Relaxed surfaces of Ba6Cd2In (Fmmm)

Miller indices refer to the conventional cell with roughly a = 5.8 Å, b = 14.7 Å, c = 17.5 Å. A slab's termination, or an adsorbate's site, needn't be the most stable one. Unless it was free, the lattice is the bulk crystal's, which may come from another functional.

A (010) slab (12 Ba, 4 Cd and 2 In atoms), relaxed in LDA:
18
Lattice="5.8657 0 0 2.9329 8.7892 0 0 0 26.8835" pbc="T T F"
Ba 0 0 7.93
Ba 2.933 2.944 7.922
Ba 5.866 5.845 7.922
In 2.933 0 9.777
Cd 5.866 2.918 9.792
Cd 2.933 5.872 9.792
Ba 0 0 11.749
Ba 2.933 2.93 11.701
Ba 5.866 5.859 11.701
Ba 2.933 0 15.134
Ba 5.866 2.93 15.183
Ba 2.933 5.859 15.183
In 0 0 17.107
Cd 2.933 2.918 17.092
Cd 5.866 5.872 17.092
Ba 2.933 0 18.954
Ba 5.866 2.944 18.962
Ba 2.933 5.845 18.962

A (001) slab (12 Ba, 4 Cd and 2 In atoms), relaxed in LDA:
18
Lattice="5.8657 0 0 2.9329 7.2248 0 0 0 30.4776" pbc="T T F"
Ba 5.866 1.934 7.916
Ba 2.933 5.291 7.916
Cd 2.933 0 8.13
In 0 0 10.759
Ba 2.933 1.955 10.896
Ba 5.866 5.27 10.896
Cd 2.933 0 13.803
Ba 5.866 1.885 13.757
Ba 2.933 5.34 13.757
Cd 0 0 16.675
Ba 2.933 1.885 16.721
Ba 5.866 5.34 16.721
Ba 5.866 1.955 19.582
Ba 2.933 5.27 19.582
In 2.933 0 19.719
Cd 0 0 22.348
Ba 2.933 1.934 22.562
Ba 5.866 5.291 22.562

A (133) slab (24 Ba, 8 Cd and 4 In atoms), relaxed in LDA:
36
Lattice="11.3847 0 0 -4.5849 10.4128 0 0 0 25.916" pbc="T T F"
Ba -1.263 3.315 7.915
Ba 1.021 6.786 7.874
Ba 3.328 10.197 7.933
Ba 3.363 2.757 8.536
Ba 5.666 6.218 8.507
Ba -3.448 9.706 8.518
Cd 6.815 2.91 8.599
In 0.036 9.922 8.59
Cd -2.249 6.478 8.685
Ba 5.706 1.258 11.248
Ba 7.971 4.66 11.181
Cd 2.255 1.01 11.342
Cd 4.515 4.514 11.339
In 6.812 7.929 11.337
Ba -1.074 8.178 11.278
Ba 10.178 0.786 11.678
Ba 1.047 4.28 11.677
Ba 3.304 7.765 11.659
Ba 3.37 2.773 14.238
Ba -3.468 9.693 14.239
Ba 5.66 6.208 14.257
Cd -0.092 2.549 14.574
Ba -1.348 5.794 14.638
In 2.151 6.043 14.579
Cd 4.448 9.458 14.577
Ba 7.842 2.301 14.668
Ba 0.992 9.312 14.736
Cd -0.172 7.494 17.231
Cd 6.733 0.65 17.317
In 8.927 4.05 17.326
Ba 10.185 0.803 17.38
Ba 1.026 4.266 17.398
Ba 3.298 7.755 17.409
Ba 3.427 0.245 18.001
Ba 5.636 3.775 17.983
Ba 7.943 7.186 18.042

A (100) slab (24 Ba, 8 Cd and 4 In atoms), relaxed in LDA:
36
Lattice="11.3775 0 0 2.2019 11.1624 0 0 0 24.5986" pbc="T T F"
Ba 3.49 0.374 7.913
Ba 1.042 3.351 7.913
Ba 8.048 4.051 7.872
Ba 5.532 7.112 7.872
Ba 12.537 7.811 7.913
Ba 10.09 10.788 7.913
In 0 0 8.038
Cd 4.56 3.748 8.098
Cd 9.019 7.414 8.098
Cd 2.258 1.856 10.727
In 6.79 5.581 10.66
Cd 11.322 9.307 10.727
Ba 10.155 1.487 10.906
Ba 5.732 2.249 10.897
Ba 3.316 5.189 10.897
Ba 10.264 5.974 10.897
Ba 7.847 8.914 10.897
Ba 3.424 9.676 10.906
Ba 3.474 0.392 13.702
Ba 1.057 3.332 13.702
Ba 8.012 4.094 13.692
Ba 5.568 7.068 13.692
Ba 12.522 7.83 13.702
Ba 10.105 10.77 13.702
In 0 0 13.938
Cd 4.532 3.725 13.871
Cd 9.047 7.437 13.871
Cd 2.23 1.833 16.5
Cd 11.35 9.33 16.5
In 6.79 5.581 16.561
Ba 10.119 1.53 16.726
Ba 5.747 2.23 16.686
Ba 3.3 5.207 16.686
Ba 10.279 5.955 16.686
Ba 7.832 8.932 16.686
Ba 3.46 9.632 16.726

A (122) slab (36 Ba, 12 Cd and 6 In atoms), relaxed in LDA:
54
Lattice="11.3775 0 0 -2.2019 16.1934 0 0 0 27.7921" pbc="T T F"
Ba 5.434 13.418 7.969
Ba 7.806 9.995 8.526
Ba -1.252 14.092 8.485
Cd 2.159 13.569 8.637
Ba 10.148 6.496 9.218
Ba 1.038 10.49 9.155
In 4.516 10.456 9.196
Ba 1.128 2.981 9.736
Ba 3.452 7.174 9.69
Cd 6.891 7.045 9.94
Ba 5.833 3.786 10.297
Cd 9.287 3.487 10.549
Ba 1.43 16.048 10.661
Ba 8.114 0.28 11.145
In -1.95 16.191 11.081
Ba 3.466 12.609 11.53
Cd 0.041 12.942 11.484
Ba 7.956 13.064 11.845
Ba 5.824 9.281 12.125
Cd 2.364 9.389 12.17
Ba -1.136 9.723 12.474
Ba 8.148 5.725 12.698
In 4.701 6.039 12.764
Ba 1.166 6.244 13.071
Ba 10.358 2.206 13.422
Cd 6.869 2.599 13.412
Ba 3.344 2.902 13.631
Ba -0.958 15.014 14.161
Cd 6.895 15.317 14.38
Ba 3.406 15.71 14.37
Ba 1.22 11.672 14.721
In 9.062 11.877 15.028
Ba 5.616 12.191 15.094
Ba 3.522 8.193 15.318
Cd 0.022 8.527 15.622
Ba 7.94 8.634 15.667
Ba 5.807 4.852 15.947
Cd 2.345 4.973 16.308
Ba 10.298 5.306 16.263
Ba 7.851 1.442 16.647
In 4.336 1.725 16.711
Ba 0.956 1.868 17.131
Cd 4.476 14.429 17.243
Ba 7.93 14.13 17.495
Cd 6.872 10.871 17.852
Ba -1.066 10.742 18.102
Ba 1.258 14.934 18.056
Ba 1.348 7.426 18.638
In 9.247 7.46 18.597
Ba 3.616 11.419 18.574
Cd 0.227 4.346 19.155
Ba 3.637 3.824 19.307
Ba 5.957 7.92 19.266
Ba 8.329 4.498 19.824

A (135) slab (30 Ba, 10 Cd and 5 In atoms), relaxed in LDA:
45
Lattice="11.3847 0 0 -0.0516 12.8004 0 0 0 28.2974" pbc="T T F"
Ba 2.948 5.031 7.932
Ba 7.703 4.315 8.419
Cd 11.091 4.761 8.719
Ba 5.473 8.343 8.755
Ba 10.098 7.884 9.237
In 2.196 7.902 9.439
Ba 7.739 11.965 9.477
Ba 1.109 11.114 10.074
Cd 4.531 11.227 10.263
Ba 10.345 2.211 10.628
Ba 3.507 1.708 10.902
Cd 6.947 2.149 10.911
In 9.022 5.375 11.427
Ba 1.15 5.547 11.624
Ba 5.524 5.199 11.826
Cd -0.005 8.741 12.373
Ba 3.428 8.964 12.399
Ba 7.872 8.486 12.631
Ba 5.795 12.478 13.055
Cd 2.307 12.097 13.195
Ba 10.202 11.806 13.562
Ba 8.004 3.133 13.931
In 4.533 2.706 14.149
Ba 1.062 2.279 14.367
Ba 10.197 6.407 14.736
Cd 6.708 6.116 15.102
Ba 3.22 5.735 15.242
Ba 1.143 9.727 15.666
Ba 5.587 9.249 15.898
Cd 9.019 9.471 15.925
Ba 3.542 0.214 16.472
Ba 7.865 12.666 16.674
In 0.044 0.038 16.871
Cd 2.119 3.263 17.387
Ba 5.56 3.705 17.395
Ba 10.107 3.201 17.669
Cd 4.484 6.986 18.035
Ba 7.906 7.099 18.223
Ba 1.276 6.247 18.821
In 6.819 10.31 18.859
Ba 10.301 10.329 19.061
Ba 3.542 9.87 19.543
Cd 9.36 0.652 19.578
Ba 1.364 1.098 19.879
Ba 6.119 0.381 20.366

A (111) slab (18 Ba, 6 Cd and 3 In atoms), relaxed in LDA:
27
Lattice="7.7974 0 0 1.1031 9.1997 0 0 0 29.9907" pbc="T T F"
Ba 2.491 0.836 7.804
Ba 7.307 6.875 8.144
Cd 1.177 3.846 8.598
Ba 3.086 6.279 9.711
Ba 6.028 2.918 9.907
In 1.239 9.168 9.978
Cd 7.818 5.592 11.303
Ba 1.822 2.542 11.561
Ba 5.991 8.576 11.678
Cd 6.648 1.924 13.233
Ba 1.78 8.114 13.162
Ba 5.008 4.978 13.413
Ba 0.631 4.566 14.735
In 6.694 7.594 14.995
Ba 3.857 1.423 15.256
Ba 7.277 1.01 16.578
Cd 5.637 4.065 16.757
Ba 3.811 7.074 16.828
Ba 7.397 6.613 18.313
Ba 2.666 3.447 18.429
Cd 4.467 0.397 18.688
In 4.352 6.02 20.013
Ba 6.258 3.07 20.084
Ba 2.505 8.91 20.279
Cd 3.311 2.143 21.393
Ba 6.081 8.314 21.847
Ba 1.996 5.152 22.187

A (137) slab (30 Ba, 10 Cd and 5 In atoms), relaxed in LDA with the first 19 atoms held:
45
Lattice="11.3847 0 0 4.4816 15.7158 0 0 0 27.3737" pbc="T T F"
In 9.066 6.172 11.605
Ba 5.575 5.865 11.812
Ba 5.733 0.228 12.064
Cd 6.748 15.635 12.321
Ba 14.666 15.281 12.51
Ba 3.415 9.692 12.782
Cd 11.333 9.338 12.971
Ba 7.866 9.03 13.228
Ba 8.024 3.393 13.48
In 4.533 3.086 13.687
Ba 1.042 2.779 13.894
Ba 5.682 12.858 14.145
Cd 13.6 12.55 14.403
Ba 10.133 12.195 14.592
Ba 10.267 6.607 14.863
Cd 6.8 6.252 15.052
Ba 3.333 5.944 15.31
Ba 3.491 0.307 15.562
In 0 0 15.769
Ba 3.033 6.34 7.999
Ba 7.734 5.742 8.406
Cd 11.142 5.969 8.726
Ba 5.47 9.572 9.277
Ba 10.068 8.977 9.741
In 13.526 9.009 9.767
Ba 10.196 3.144 10.09
Ba 3.286 2.621 10.427
Cd 6.759 3.072 10.351
Ba 7.806 12.946 10.552
Ba 12.429 12.077 11.071
Cd 4.513 12.334 11.063
Ba 12.566 6.354 11.684
Ba 12.367 15.533 15.69
Cd 9.035 9.554 16.311
Ba 12.504 9.81 16.303
Ba 5.743 8.941 16.822
Ba 5.781 3.551 16.947
Cd 2.307 3.1 17.023
Ba 10.255 3.028 17.283
In 11.407 12.879 17.607
Ba 14.865 12.91 17.633
Ba 8.078 12.316 18.096
Cd 9.31 0.202 18.648
Ba 1.332 0.429 18.967
Ba 10.515 15.547 19.374

A (021) slab (24 Ba, 8 Cd and 4 In atoms), relaxed in LDA:
36
Lattice="5.8657 0 0 2.9329 19.0051 0 0 0 31.5606" pbc="T T F"
Ba 5.866 1.902 7.91
Ba 5.866 18.134 9.053
Cd 2.933 2.439 9.771
Ba 2.933 15.553 10.141
In 5.866 0.008 10.734
Ba 5.866 12.825 11.245
Ba 5.866 3.402 11.453
Cd 5.866 16.202 11.873
Ba 2.933 10.118 12.367
Ba 2.933 0.616 12.619
Cd 2.933 13.542 12.962
Ba 5.866 7.447 13.506
Ba 2.933 16.979 13.627
In 5.866 10.836 14.087
Ba 2.933 4.719 14.549
Ba 5.866 14.284 14.738
Cd 2.933 8.168 15.246
Ba 5.866 2.023 15.66
Ba 2.933 11.599 15.901
Cd 5.866 5.454 16.314
Ba 5.866 18.343 16.822
Ba 5.866 8.903 17.011
In 2.933 2.786 17.473
Ba 2.933 15.648 17.934
Ba 2.933 6.175 18.054
Cd 5.866 0.08 18.599
Ba 5.866 13.006 18.942
Ba 5.866 3.504 19.193
Cd 5.866 16.426 19.688
Ba 2.933 10.22 20.108
Ba 2.933 0.798 20.316
In 2.933 13.614 20.826
Ba 2.933 17.074 21.419
Cd 5.866 11.183 21.79
Ba 5.866 14.493 22.507
Ba 2.933 11.72 23.651

A (110) slab (24 Ba, 8 Cd and 4 In atoms), relaxed in LDA:
36
Lattice="7.7974 0 0 0 17.5783 0 0 0 25.4039" pbc="T T F"
Ba 7.19 0 7.818
Ba 7.183 5.885 7.891
Ba 7.183 11.694 7.891
Cd 1.061 2.898 8.853
In 1.104 8.789 8.86
Cd 1.061 14.68 8.853
Ba 2.993 0 9.32
Ba 2.938 5.847 9.367
Ba 2.938 11.732 9.367
Ba 5.989 2.94 10.677
Ba 5.952 8.789 10.714
Ba 5.989 14.639 10.677
In 0.066 0 11.147
Cd 0.039 5.87 11.224
Cd 0.039 11.708 11.224
Ba 1.714 2.937 12.157
Ba 1.723 8.789 12.217
Ba 1.714 14.642 12.157
Ba 4.971 0 13.187
Ba 4.98 5.852 13.246
Ba 4.98 11.726 13.246
Cd 6.656 2.919 14.18
Cd 6.656 14.66 14.18
In 6.628 8.789 14.257
Ba 0.742 0 14.689
Ba 0.705 5.849 14.727
Ba 0.705 11.729 14.727
Ba 3.756 2.942 16.037
Ba 3.756 14.636 16.037
Ba 3.701 8.789 16.083
In 5.591 0 16.544
Cd 5.633 5.891 16.551
Cd 5.633 11.687 16.551
Ba 7.308 2.904 17.513
Ba 7.308 14.674 17.513
Ba 7.301 8.789 17.586

A (012) slab (18 Ba, 6 Cd and 3 In atoms), relaxed in LDA:
27
Lattice="5.8657 0 0 2.9329 16.9127 0 0 0 30.3057" pbc="T T F"
Ba 2.933 16.875 8.026
Cd 2.933 1.522 9.219
Ba 5.866 3.236 10.012
Ba 5.866 15.302 10.553
In 5.866 0.076 11.414
Ba 2.933 5.96 11.678
Ba 2.933 1.688 12.605
Cd 5.866 7.502 12.733
Ba 2.933 13.85 12.91
Ba 2.933 9.294 13.542
Cd 5.866 15.395 13.983
Ba 5.866 4.492 14.212
Ba 5.866 0.131 14.946
In 2.933 6.173 15.153
Ba 5.866 12.214 15.36
Ba 5.866 7.853 16.094
Cd 2.933 13.863 16.322
Ba 2.933 3.051 16.764
Ba 5.866 15.407 17.395
Cd 5.866 4.843 17.572
Ba 2.933 10.657 17.701
Ba 2.933 6.385 18.628
In 5.866 12.269 18.892
Ba 2.933 13.956 19.753
Ba 5.866 9.109 20.294
Cd 2.933 10.823 21.086
Ba 5.866 12.383 22.279

A (155) slab (30 Ba, 10 Cd and 5 In atoms), relaxed in LDA with the first 17 atoms held:
45
Lattice="11.3775 0 0 4.5878 15.6905 0 0 0 26.1985" pbc="T T F"
Ba 14.74 12.419 11.363
Ba 8.063 15.545 11.395
Cd 6.83 12.294 11.692
Ba 5.661 9.024 12.039
Ba 10.304 12.149 12.073
Cd 9.135 8.879 12.42
Ba 7.902 5.627 12.717
Ba 12.603 8.753 12.749
In 11.377 5.482 13.099
Ba 10.152 2.211 13.449
Ba 3.475 5.337 13.481
Cd 2.242 2.085 13.779
Ba 5.661 14.506 14.126
Ba 5.716 1.94 14.159
Cd 9.135 14.361 14.506
Ba 7.902 11.11 14.804
Ba 12.603 14.235 14.836
Ba 10.203 1.363 7.975
Ba 12.61 10.645 8.435
Ba 5.783 13.45 8.544
Cd 13.8 13.843 8.546
Ba 3.452 7.044 9.15
In 4.544 10.238 9.079
Ba 8.015 10.031 9.269
Ba 5.855 3.553 9.71
Cd 6.791 6.829 9.815
Ba 10.295 6.602 9.92
Cd 9.147 3.346 10.462
Ba 1.276 3.282 10.713
In 0.008 0.006 10.932
Ba 7.876 0.131 10.858
Ba 3.502 10.833 15.34
In 11.369 10.958 15.266
Ba 10.102 7.683 15.485
Cd 2.23 7.618 15.736
Ba 12.46 4.362 16.279
Cd 4.587 4.136 16.383
Ba 5.522 7.411 16.488
Ba 3.363 0.934 16.929
Ba 7.926 3.92 17.049
In 6.833 0.726 17.119
Cd 13.542 12.812 17.653
Ba 10.183 13.205 17.654
Ba 10.145 0.319 17.764
Ba 12.552 9.601 18.223
